Relaxed surfaces of Cu2HgSnTe3Se (Cm)

Miller indices refer to the conventional cell with roughly a = 8.8 Å, b = 8.8 Å, c = 7.5 Å, beta = 125.5°. A slab's termination, or an adsorbate's site, needn't be the most stable one. Unless it was free, the lattice is the bulk crystal's, which may come from another functional.

A (010) slab (6 Cu, 3 Hg, 3 Se, 3 Sn and 9 Te atoms), relaxed in r2SCAN+rVV10 with the first 8 atoms held:
24
Lattice="7.4071 0 0 -2.3942 7.0553 0 0 0 25.2293" pbc="T T F"
Cu 2.518 3.537 11.474
Te 0.155 2.557 11.564
Te 2.661 6.085 11.612
Cu 0.011 0.009 11.701
Te 3.453 2.767 13.755
Hg 6.146 3.611 13.755
Se -1.358 6.327 13.755
Sn 1.153 7.026 13.755
Te 2.699 5.951 6.914
Te 0.076 2.612 7.143
Cu 7.002 0.227 7.779
Cu 2.233 3.708 7.934
Hg 1.47 6.96 9.117
Sn 6.092 3.488 9.353
Se 3.611 2.668 9.515
Te -1.306 6.29 9.529
Cu 0.009 0.022 15.813
Te 2.627 6.101 15.947
Te 0.071 2.584 15.989
Cu 2.454 3.53 16.006
Hg 3.153 0.422 17.618
Se 3.547 2.944 18.038
Te -1.626 6.238 18.122
Sn 6.147 3.381 18.433

A (221) slab (10 Cu, 5 Hg, 5 Se, 5 Sn and 15 Te atoms), relaxed in r2SCAN+rVV10 with the first 8 atoms held:
40
Lattice="6.1248 0 0 0.0722 17.1641 0 0 0 23.2001" pbc="T T F"
Te 6.132 5.446 11.449
Cu 4.537 7.447 11.518
Te 0.077 14.052 11.473
Sn 4.69 3.068 11.593
Cu 4.734 16.143 11.631
Hg 4.624 11.73 11.657
Se 6.12 0.895 11.751
Te 0.087 9.398 11.751
Te 0.042 0.903 6.958
Te 0.075 9.631 7.135
Sn 4.66 15.687 7.136
Te 0.242 4.955 7.195
Se 0.281 13.777 7.408
Cu 5.042 2.927 7.871
Hg 5.043 7.186 7.911
Cu 5.235 11.836 7.914
Te 3.049 3.256 9.343
Te 3.121 11.887 9.267
Hg 1.394 0.876 9.382
Cu 1.539 5.365 9.351
Sn 1.642 9.508 9.405
Cu 1.559 13.926 9.405
Te 3.223 15.841 9.597
Se 3 7.277 9.658
Te 3.071 16.255 13.595
Te 3.213 7.629 13.686
Cu 1.327 1.044 13.796
Te 3.031 3.022 13.839
Cu 1.624 9.595 13.8
Sn 1.692 13.806 13.766
Hg 1.444 5.482 13.894
Se 3.049 11.561 13.851
Cu 4.98 11.656 15.155
Cu 5.02 3.469 15.278
Hg 5.285 16.277 15.406
Te 0.249 9.716 15.938
Te 0.219 1.465 16.045
Te 0.077 13.711 16.01
Se 6.131 5.339 16.085
Sn 4.613 7.513 16.169

A (20-1) slab (6 Cu, 3 Hg, 3 Se, 3 Sn and 9 Te atoms), relaxed in r2SCAN+rVV10 with the first 8 atoms held:
24
Lattice="7.4329 0 0 -2.3778 7.0423 0 0 0 25.1933" pbc="T T F"
Cu 1.201 1.666 11.546
Te 3.512 2.814 11.467
Cu 3.861 5.372 11.546
Se -1.349 6.303 11.546
Sn -0.025 5.354 13.581
Hg 4.888 1.827 13.726
Te 0.166 2.578 13.698
Te 2.666 6.06 13.698
Te -1.478 6.396 6.888
Se 3.621 2.737 7.228
Cu 1.632 1.582 7.717
Cu 4.078 4.99 7.717
Hg -0.217 5.491 9.129
Sn 4.899 1.819 9.24
Te 0.123 2.643 9.429
Te 2.59 6.081 9.429
Te -1.391 6.334 15.806
Cu 1.338 1.878 15.901
Se 3.583 2.764 15.856
Cu 3.704 5.174 15.901
Hg 0.487 4.986 17.477
Te 0.077 2.358 18.077
Te 2.846 6.215 18.077
Sn 4.635 2.009 18.229

A (10-1) slab (6 Cu, 3 Hg, 3 Se, 3 Sn and 9 Te atoms), relaxed in r2SCAN+rVV10 with the first 8 atoms held:
24
Lattice="7.4504 0 0 0 8.6688 0 0 0 22.4197" pbc="T T F"
Sn 6.083 4.334 10.647
Hg 6.006 0 10.77
Cu 2.375 2.054 10.818
Cu 2.375 6.615 10.818
Te 3.405 4.334 11.456
Se 3.403 0 11.552
Te 0.009 2.191 11.773
Te 0.009 6.478 11.773
Sn 1.262 0 6.525
Te 6.151 0 7.887
Cu 4.992 2.219 7.865
Hg 1.25 4.334 7.897
Cu 4.992 6.45 7.865
Se 5.999 4.334 7.985
Te 2.531 1.959 8.236
Te 2.531 6.71 8.236
Sn 3.482 0 14.174
Cu 7.246 2.283 14.335
Cu 7.246 6.385 14.335
Hg 3.22 4.334 14.422
Te 0.825 0 15.024
Se 0.703 4.334 15.063
Te 4.839 2.155 15.264
Te 4.839 6.513 15.264

A (100) slab (6 Cu, 3 Hg, 3 Se, 3 Sn and 9 Te atoms), relaxed in r2SCAN+rVV10 with the first 8 atoms held:
24
Lattice="7.4071 0 0 0 8.6688 0 0 0 22.3892" pbc="T T F"
Te 0.155 2.191 10.668
Te 0.155 6.478 10.668
Te 3.453 0 10.877
Se 3.543 4.334 10.91
Cu 2.518 2.281 11.647
Sn 6.054 4.334 11.61
Cu 2.518 6.388 11.647
Hg 6.146 0 11.722
Te 4.997 2.125 7.088
Te 4.997 6.543 7.088
Te 0.861 4.334 7.336
Se 1.012 0 7.405
Hg 3.521 4.334 8.039
Sn 3.517 0 8.073
Cu 7.383 2.061 8.1
Cu 7.383 6.608 8.1
Te 2.652 1.935 14.212
Te 2.652 6.734 14.212
Se 6.284 0 14.453
Te 6.054 4.334 14.469
Cu 5.118 2.004 14.565
Hg 1.442 4.334 14.556
Cu 5.118 6.665 14.565
Sn 1.195 0 15.811

A (132) slab (12 Cu, 6 Hg, 6 Se, 6 Sn and 18 Te atoms), relaxed in r2SCAN+rVV10 with the first 19 atoms held:
48
Lattice="11.3803 0 0 -3.2003 10.9734 0 0 0 25.1999" pbc="T T F"
Te -0.961 7.507 10.692
Te 6.647 8.722 10.805
Sn 4.809 10.814 10.768
Cu 4.158 1.136 11.233
Se 2.405 10.21 11.574
Te 1.762 0.393 11.741
Hg 0.02 2.603 11.697
Cu 7.349 3.966 11.998
Te 8.793 1.887 12.506
Te 5.021 3.102 12.618
Sn 3.183 5.194 12.582
Cu -0.668 6.489 13.047
Se 0.778 4.591 13.388
Hg 6.574 7.957 13.511
Te 8.316 5.747 13.555
Cu 2.522 9.32 13.812
Te 3.966 7.241 14.32
Te 0.194 8.456 14.432
Sn -1.644 10.548 14.395
Se -2.562 10.282 7.792
Te 8.15 0.46 8.055
Cu 10.595 1.078 8.306
Sn 9.594 5.803 8.446
Sn -0.06 10.261 8.382
Hg 6.605 2.635 8.73
Te 3.871 2.066 8.777
Te -0.178 3.428 8.988
Cu 2.234 3.91 9.106
Se 7.393 4.882 9.774
Te 3.373 6.006 9.793
Cu 5.795 6.542 9.983
Hg 1.648 8.14 10.057
Cu -2.34 9.6 10.074
Cu 8.856 0.958 14.904
Se 7.274 10.097 15.017
Hg 4.504 2.778 15.369
Cu 0.8 3.715 15.694
Te 3.575 10.734 15.711
Te 2.188 1.565 16.236
Sn 8.018 4.886 16.215
Te 9.853 2.811 16.401
Cu 4.119 6.375 16.707
Hg -0.131 6.93 16.849
Cu 7.009 8.555 16.762
Se 5.599 4.484 17.04
Te 1.906 5.278 17.438
Te 4.64 8.786 17.518
Te 8.653 7.041 17.867

A (130) slab (8 Cu, 4 Hg, 4 Se, 4 Sn and 12 Te atoms), relaxed in r2SCAN+rVV10 with the first 13 atoms held:
32
Lattice="7.4071 0 0 0.1123 11.4361 0 0 0 24.6424" pbc="T T F"
Cu 5.024 7.316 10.268
Te 3.453 2.56 10.54
Hg 6.146 3.341 10.86
Te 5.168 9.725 11.107
Cu 0.123 10.666 11.395
Se 6.05 5.855 11.889
Sn 1.153 6.502 12.154
Te 0.155 1.536 12.488
Cu 2.518 2.408 12.942
Te 1.058 9.089 13.214
Hg 3.752 9.87 13.534
Te 2.661 4.818 13.781
Cu 5.024 5.759 14.069
Te 5.283 10.784 7.189
Te 5.686 7.97 7.685
Cu 6.961 0.758 8.231
Te 7.083 3.262 8.209
Hg 0.752 8.106 8.753
Cu 1.783 3.959 9.304
Se 1.225 10.743 9.254
Sn 3.718 11.411 9.482
Te 2.613 6.341 9.737
Se 3.658 1.004 14.479
Sn 6.192 1.629 14.908
Te 5.119 8.046 15.253
Cu 0.13 9.028 15.674
Hg 0.891 5.449 15.822
Cu 2.21 0.1 16.026
Te 5.844 4.194 15.955
Te 7.4 11.364 16.789
Sn 3.106 9.189 16.907
Se 1.133 7.552 17.312
